Relaxed structures from a DFT study of Cu at the coincidence interface of Mo(110) with Ti-terminated TiN(111)

They can include metastable forms and reference structures, such as a clean host or a free molecule. Learned potentials proposed many of the starting structures, and made any amorphous part.

A slab (CuMo83N39Ti52, net moment 8.1 μB), relaxed in r2SCAN with the first 40 atoms held:
175
Lattice="7.2762 2.5725 0 -1.819 12.8626 0 0 0 33.65" pbc="T T F"
N 1.835 0.884 12.577
N 0.319 3.456 12.578
N 3.259 3.461 12.578
N 6.189 3.461 12.577
N 1.681 6.017 12.583
N 4.643 6.024 12.578
N 0.082 8.575 12.595
N 3.031 8.578 12.595
N 5.992 8.583 12.59
N -1.424 11.161 12.583
N 1.496 11.155 12.588
N 4.421 11.15 12.592
N 2.935 13.741 12.579
Ti 1.846 2.611 13.77
Ti 4.768 2.605 13.777
Ti 0.226 5.182 13.75
Ti 3.209 5.189 13.752
Ti 6.176 5.189 13.76
Ti 1.546 7.737 13.759
Ti 4.521 7.745 13.751
Ti -0.001 10.304 13.781
Ti 2.92 10.304 13.777
Ti 5.861 10.306 13.769
Ti -1.424 12.889 13.78
Ti 1.472 12.885 13.781
Ti 4.369 12.88 13.781
Mo 1.382 1.33 16.116
Mo 5.931 3.897 16.137
Mo -0.294 6.532 16.12
Mo 2.426 6.517 16.117
Mo 5.132 6.501 16.129
Mo -1.203 9.114 16.118
Mo 1.534 9.121 16.127
Mo 4.26 9.118 16.127
Mo 0.562 11.66 16.099
Mo 3.323 11.675 16.106
Mo 2.311 14.204 16.103
Mo 5.072 14.217 16.098
Mo 0.544 3.909 16.151
Mo 3.229 3.897 16.155
Ti 1.795 2.604 6.5
Ti 4.732 2.603 6.501
Ti 0.252 5.179 6.499
Ti 3.193 5.178 6.5
Ti 6.132 5.177 6.5
Ti 1.647 7.751 6.501
Ti 4.588 7.751 6.5
Ti 0.105 10.322 6.502
Ti 3.043 10.323 6.502
Ti 5.983 10.323 6.502
Ti -1.427 12.893 6.501
Ti 1.509 12.894 6.502
Ti 4.445 12.894 6.502
N 0.342 1.745 7.635
N 3.278 1.745 7.637
N 1.742 4.319 7.634
N 4.68 4.318 7.634
N 0.196 6.888 7.636
N 3.137 6.89 7.635
N 6.078 6.891 7.634
N 1.591 9.459 7.639
N 4.531 9.46 7.638
N 0.055 12.032 7.64
N 2.991 12.032 7.641
N 5.929 12.031 7.64
N 4.395 14.606 7.639
Ti 1.824 0.884 8.855
Ti 0.289 3.459 8.851
Ti 3.228 3.459 8.852
Ti 6.165 3.458 8.854
Ti 1.683 6.029 8.852
Ti 4.625 6.031 8.851
Ti 0.136 8.598 8.857
Ti 3.076 8.599 8.856
Ti 6.017 8.601 8.854
Ti -1.401 11.171 8.857
Ti 1.536 11.17 8.858
Ti 4.473 11.169 8.858
Ti 2.94 13.745 8.856
N 1.789 2.6 10.114
N 4.723 2.6 10.116
N 0.242 5.168 10.114
N 3.186 5.169 10.113
N 6.127 5.171 10.113
N 1.625 7.738 10.118
N 4.571 7.739 10.115
N 0.08 10.311 10.122
N 3.017 10.31 10.122
N 5.958 10.31 10.121
N -1.441 12.889 10.118
N 1.49 12.887 10.12
N 4.422 12.885 10.121
Ti 0.354 1.743 11.386
Ti 3.289 1.742 11.387
Ti 1.744 4.309 11.38
Ti 4.69 4.313 11.383
Ti 0.168 6.869 11.377
Ti 3.118 6.873 11.375
Ti 6.07 6.878 11.376
Ti 1.562 9.44 11.381
Ti 4.5 9.439 11.379
Ti 0.05 12.024 11.383
Ti 2.976 12.02 11.382
Ti 5.905 12.016 11.381
Ti 4.4 14.601 11.385
Mo 2.362 2.64 18.342
Mo 5.093 2.641 18.332
Mo 0.58 7.795 18.339
Mo -0.347 10.373 18.319
Mo 2.388 10.374 18.324
Mo 5.124 10.372 18.334
Mo -1.27 12.933 18.32
Mo 1.461 12.939 18.317
Mo 4.193 12.945 18.314
Mo -0.368 2.643 18.354
Mo 1.464 5.221 18.373
Mo 4.182 5.222 18.36
Mo 3.303 7.797 18.359
Mo 6.023 7.796 18.367
Mo -1.257 9.079 20.549
Mo 1.462 1.358 20.56
Mo 0.56 3.932 20.57
Mo 3.289 3.928 20.571
Mo 6.011 3.933 20.557
Mo -0.353 6.511 20.569
Mo 2.377 6.51 20.571
Mo 5.108 6.506 20.573
Mo 1.466 9.085 20.562
Mo 4.196 9.084 20.563
Mo 0.56 11.652 20.555
Mo 3.29 11.652 20.553
Mo 2.372 14.22 20.559
Mo 5.104 14.223 20.557
Mo -0.35 2.642 22.807
Mo 2.373 2.648 22.795
Mo 5.104 2.647 22.795
Mo 1.467 5.22 22.796
Mo 4.196 5.22 22.801
Mo 0.559 7.796 22.797
Mo 3.288 7.795 22.795
Mo 6.016 7.794 22.795
Mo -0.35 10.365 22.79
Mo 2.382 10.365 22.789
Mo 5.104 10.373 22.802
Mo -1.265 12.938 22.789
Mo 1.467 12.937 22.786
Mo 4.2 12.936 22.787
Mo 0.552 3.93 25.032
Mo 3.278 3.931 25.041
Mo 6.017 3.93 25.035
Mo -0.347 6.508 25.038
Mo 2.376 6.507 25.042
Mo 5.1 6.507 25.039
Mo -1.263 9.083 25.033
Mo 1.475 9.083 25.038
Mo 4.2 9.084 25.03
Mo 0.542 11.631 24.991
Mo 2.394 14.244 24.993
Mo 5.106 14.224 25.034
Mo 1.496 1.336 25.058
Mo 3.259 11.677 25.056
Mo 5.093 2.611 27.143
Mo 2.336 2.684 27.148
Mo 2.419 10.33 27.147
Mo -0.338 10.402 27.142
Cu 1.467 12.937 27.11
Mo 4.252 12.924 27.145
Mo -1.317 12.95 27.145
Mo -0.341 2.635 27.16
Mo 1.472 5.223 27.17
Mo 4.201 5.203 27.153
Mo 0.553 7.812 27.152
Mo 3.281 7.792 27.17
Mo 6.015 7.794 27.154
Mo 5.095 10.379 27.159
